Relaxed structures from a DFT study of a free-standing (111) film of 5 cation layers cut from rhombohedral (R3) HfO2; indexed on a 5.1 × 5.1 × 5.1 Å cell, at -1.5% biaxial strain, bare, faces named by its polarization as cut

They can include metastable forms, forms that only their symmetry keeps from distorting, and reference structures, such as a clean host or a free molecule. Many lattices were held, and may come from another functional. Learned potentials proposed many of the starting structures, and made any amorphous part.

A bulk crystal (HfO2), relaxed in r2SCAN+rVV10 with the lattice of the film's plane held:
{"group": "R3", "cell": {"a": 7.025, "c": 9.156}, "sites": [["Hf", "3a", 0, 0, 0.0245], ["Hf", "9b", 0.006, 0.4773, 0.0061], ["O", "3a", 0, 0, 0.2524], ["O", "3a", 0, 0, 0.6638], ["O", "9b", 0.1445, 0.8009, 0.0965], ["O", "9b", 0.1546, 0.3987, 0.5629]]}

A film (20 Hf and 40 O atoms), relaxed in r2SCAN+rVV10:
60
Lattice="7.0249 0 0 3.5125 6.0838 0 0 0 27.7" pbc="T T F"
O 0.166 0.096 7.003
O 5.433 3.141 7.004
O 8.773 3.039 7.144
O 7.015 6.08 7.141
Hf 1.809 1.046 7.876
Hf 5.344 1.059 7.898
Hf 3.587 4.102 7.898
Hf 7.077 4.088 7.875
O 3.699 2.135 8.563
O 8.966 5.18 8.563
O 6.983 2.006 8.74
O 5.228 5.048 8.742
O 1.93 1.118 9.972
O 7.201 4.156 9.972
O 5.189 0.97 10.171
O 3.431 4.01 10.166
Hf 7.06 2.05 10.818
Hf 5.304 5.092 10.817
Hf 3.557 2.055 10.856
Hf 8.826 5.097 10.856
O 0.165 0.094 11.479
O 5.432 3.14 11.48
O 8.68 2.985 11.718
O 6.922 6.026 11.716
O 3.667 2.116 12.962
O 8.934 5.161 12.962
O 6.884 1.947 13.21
O 5.13 4.991 13.216
Hf 8.771 3.037 13.808
Hf 7.015 6.079 13.809
Hf 0.001 0.001 13.892
Hf 5.27 3.043 13.892
O 1.886 1.092 14.489
O 7.156 4.13 14.487
O 5.106 0.922 14.738
O 3.349 3.962 14.737
O 0.093 0.052 15.983
O 5.361 3.097 15.983
O 8.608 2.944 16.223
O 6.851 5.984 16.219
Hf 5.215 0.984 16.844
Hf 3.458 4.025 16.844
Hf 1.711 0.989 16.882
Hf 6.98 4.031 16.883
O 3.584 2.069 17.531
O 8.852 5.113 17.533
O 6.84 1.922 17.728
O 5.084 4.964 17.728
O 1.788 1.033 18.958
O 7.057 4.074 18.958
O 5.073 0.902 19.139
O 3.316 3.942 19.137
Hf 3.426 1.979 19.802
Hf 6.963 1.993 19.824
Hf 5.206 5.035 19.825
Hf 8.696 5.022 19.8
O -0.001 -0.001 20.556
O 5.268 3.042 20.557
O 8.605 2.94 20.697
O 6.849 5.982 20.696

A film (20 Hf and 40 O atoms), relaxed in r2SCAN+rVV10:
60
Lattice="7.0249 0 0 3.5125 6.0838 0 0 0 27.7" pbc="T T F"
O 0.164 0.098 7.004
O 5.436 3.142 7.01
O 8.771 3.043 7.144
O 7.018 6.078 7.144
Hf 1.809 1.046 7.879
Hf 5.345 1.059 7.899
Hf 3.588 4.102 7.9
Hf 7.079 4.089 7.876
O 3.694 2.135 8.556
O 8.97 5.181 8.569
O 6.988 2.002 8.742
O 5.225 5.055 8.743
O 1.934 1.118 9.978
O 7.198 4.157 9.97
O 5.187 0.974 10.168
O 3.435 4.007 10.168
Hf 7.061 2.051 10.818
Hf 5.305 5.092 10.818
Hf 3.558 2.056 10.856
Hf 8.826 5.097 10.855
O 0.161 0.094 11.472
O 5.436 3.141 11.486
O 8.678 2.992 11.718
O 6.928 6.022 11.717
O 3.665 2.117 12.96
O 8.938 5.162 12.967
O 6.889 1.946 13.212
O 5.129 4.996 13.212
Hf 8.773 3.039 13.808
Hf 7.017 6.08 13.808
Hf 0.002 0.003 13.894
Hf 5.271 3.045 13.891
O 1.891 1.093 14.494
O 7.154 4.131 14.483
O 5.105 0.928 14.738
O 3.355 3.96 14.737
O 0.092 0.054 15.981
O 5.365 3.099 15.985
O 8.61 2.948 16.222
O 6.856 5.983 16.221
Hf 5.218 0.986 16.845
Hf 3.462 4.027 16.845
Hf 1.715 0.991 16.881
Hf 6.983 4.032 16.884
O 3.585 2.07 17.529
O 8.857 5.115 17.536
O 6.846 1.921 17.727
O 5.086 4.97 17.728
O 1.793 1.035 18.96
O 7.059 4.075 18.957
O 5.076 0.906 19.139
O 3.322 3.943 19.138
Hf 3.43 1.981 19.803
Hf 6.966 1.995 19.824
Hf 5.21 5.036 19.824
Hf 8.699 5.023 19.801
O 0.002 0.001 20.556
O 5.272 3.044 20.558
O 8.608 2.944 20.696
O 6.854 5.982 20.696
